Relaxed structures: CuAgHgSiS4

In CuAgHgSiS4, every Ag atom was replaced by Li or Na. Each began in the structure of CuAgHgSiS4, and the atoms and the lattice relaxed within its symmetry.

CuAgHgSiS4 (I-4), relaxed in mBEEF (VASP):
{"group": "I-4", "cell": {"a": 5.574, "c": 10.785}, "sites": [["Ag", "2c", 0, 0.5, 0.25], ["Cu", "2d", 0, 0.5, 0.75], ["Hg", "2a", 0, 0, 0], ["S", "8g", 0.1965, 0.2323, 0.6204], ["Si", "2b", 0, 0, 0.5]]}

CuAgHgSiS4 (I-4), relaxed in HSE12s (VASP):
{"group": "I-4", "cell": {"a": 5.536, "c": 10.949}, "sites": [["Ag", "2c", 0, 0.5, 0.25], ["Cu", "2d", 0, 0.5, 0.75], ["Hg", "2a", 0, 0, 0], ["S", "8g", 0.1993, 0.2313, 0.6185], ["Si", "2b", 0, 0, 0.5]]}

LiCuHgSiS4 (I-4), relaxed in PBEsol (Quantum ESPRESSO):
{"group": "I-4", "cell": {"a": 5.448, "c": 10.466}, "sites": [["Cu", "2d", 0, 0.5, 0.75], ["Hg", "2a", 0, 0, 0], ["Li", "2c", 0, 0.5, 0.25], ["S", "8g", 0.209, 0.2259, 0.6278], ["Si", "2b", 0, 0, 0.5]]}

LiCuHgSiS4 (I-4), relaxed in LDA (GPAW):
{"group": "I-4", "cell": {"a": 5.401, "c": 10.381}, "sites": [["Cu", "2d", 0, 0.5, 0.75], ["Hg", "2a", 0, 0, 0], ["Li", "2c", 0, 0.5, 0.25], ["S", "8g", 0.2101, 0.2267, 0.6284], ["Si", "2b", 0, 0, 0.5]]}

LiCuHgSiS4 (I-4), relaxed in mBEEF (VASP):
{"group": "I-4", "cell": {"a": 5.48, "c": 10.625}, "sites": [["Cu", "2d", 0, 0.5, 0.75], ["Hg", "2a", 0, 0, 0], ["Li", "2c", 0, 0.5, 0.25], ["S", "8g", 0.2084, 0.2216, 0.625], ["Si", "2b", 0, 0, 0.5]]}

LiCuHgSiS4 (I-4), relaxed in HSE12s (VASP):
{"group": "I-4", "cell": {"a": 5.469, "c": 10.686}, "sites": [["Cu", "2d", 0, 0.5, 0.75], ["Hg", "2a", 0, 0, 0], ["Li", "2c", 0, 0.5, 0.25], ["S", "8g", 0.2112, 0.2198, 0.6236], ["Si", "2b", 0, 0, 0.5]]}

NaCuHgSiS4 (I-4), relaxed in PBEsol (Quantum ESPRESSO):
{"group": "I-4", "cell": {"a": 5.546, "c": 10.983}, "sites": [["Cu", "2d", 0, 0.5, 0.75], ["Hg", "2a", 0, 0, 0], ["Na", "2c", 0, 0.5, 0.25], ["S", "8g", 0.1878, 0.2443, 0.6182], ["Si", "2b", 0, 0, 0.5]]}

NaCuHgSiS4 (I-4), relaxed in LDA (GPAW):
{"group": "I-4", "cell": {"a": 5.489, "c": 10.876}, "sites": [["Cu", "2d", 0, 0.5, 0.75], ["Hg", "2a", 0, 0, 0], ["Na", "2c", 0, 0.5, 0.25], ["S", "8g", 0.19, 0.2444, 0.6191], ["Si", "2b", 0, 0, 0.5]]}

NaCuHgSiS4 (I-4), relaxed in mBEEF (VASP):
{"group": "I-4", "cell": {"a": 5.587, "c": 11.092}, "sites": [["Cu", "2d", 0, 0.5, 0.75], ["Hg", "2a", 0, 0, 0], ["Na", "2c", 0, 0.5, 0.25], ["S", "8g", 0.1882, 0.2381, 0.6165], ["Si", "2b", 0, 0, 0.5]]}

NaCuHgSiS4 (I-4), relaxed in HSE12s (VASP):
{"group": "I-4", "cell": {"a": 5.534, "c": 11.344}, "sites": [["Cu", "2d", 0, 0.5, 0.75], ["Hg", "2a", 0, 0, 0], ["Na", "2c", 0, 0.5, 0.25], ["S", "8g", 0.1912, 0.2376, 0.6142], ["Si", "2b", 0, 0, 0.5]]}

NaCuHgSiS4 (I-4), held on the lattice of CuAgHgSiS4, relaxed in HSE06 (VASP):
{"group": "I-4", "cell": {"a": 5.549, "c": 10.88}, "sites": [["Cu", "2d", 0, 0.5, 0.75], ["Hg", "2a", 0, 0, 0], ["Na", "2c", 0, 0.5, 0.25], ["S", "8g", 0.1913, 0.2388, 0.617], ["Si", "2b", 0, 0, 0.5]]}

NaCuHgSiS4 (I-4), held on the lattice of CuAgHgSiS4, relaxed in PBEsol (Quantum ESPRESSO):
{"group": "I-4", "cell": {"a": 5.523, "c": 10.559}, "sites": [["Cu", "2d", 0, 0.5, 0.75], ["Hg", "2a", 0, 0, 0], ["Na", "2c", 0, 0.5, 0.25], ["S", "8g", 0.1905, 0.2434, 0.6201], ["Si", "2b", 0, 0, 0.5]]}

NaCuHgSiS4 (I-4), held on the lattice of CuAgHgSiS4, relaxed in r2SCAN (VASP):
{"group": "I-4", "cell": {"a": 5.576, "c": 10.648}, "sites": [["Cu", "2d", 0, 0.5, 0.75], ["Hg", "2a", 0, 0, 0], ["Na", "2c", 0, 0.5, 0.25], ["S", "8g", 0.1893, 0.2396, 0.6195], ["Si", "2b", 0, 0, 0.5]]}

NaCuHgSiS4 (I-4), held on the lattice of CuAgHgSiS4, relaxed in LDA (GPAW):
{"group": "I-4", "cell": {"a": 5.472, "c": 10.47}, "sites": [["Cu", "2d", 0, 0.5, 0.75], ["Hg", "2a", 0, 0, 0], ["Na", "2c", 0, 0.5, 0.25], ["S", "8g", 0.1925, 0.2434, 0.6209], ["Si", "2b", 0, 0, 0.5]]}

NaCuHgSiS4 (I-4), held on the lattice of CuAgHgSiS4, relaxed in mBEEF (VASP):
{"group": "I-4", "cell": {"a": 5.574, "c": 10.786}, "sites": [["Cu", "2d", 0, 0.5, 0.75], ["Hg", "2a", 0, 0, 0], ["Na", "2c", 0, 0.5, 0.25], ["S", "8g", 0.1895, 0.2382, 0.6179], ["Si", "2b", 0, 0, 0.5]]}

NaCuHgSiS4 (I-4), held on the lattice of CuAgHgSiS4, relaxed in HSE12s (VASP):
{"group": "I-4", "cell": {"a": 5.535, "c": 10.949}, "sites": [["Cu", "2d", 0, 0.5, 0.75], ["Hg", "2a", 0, 0, 0], ["Na", "2c", 0, 0.5, 0.25], ["S", "8g", 0.192, 0.2376, 0.6161], ["Si", "2b", 0, 0, 0.5]]}
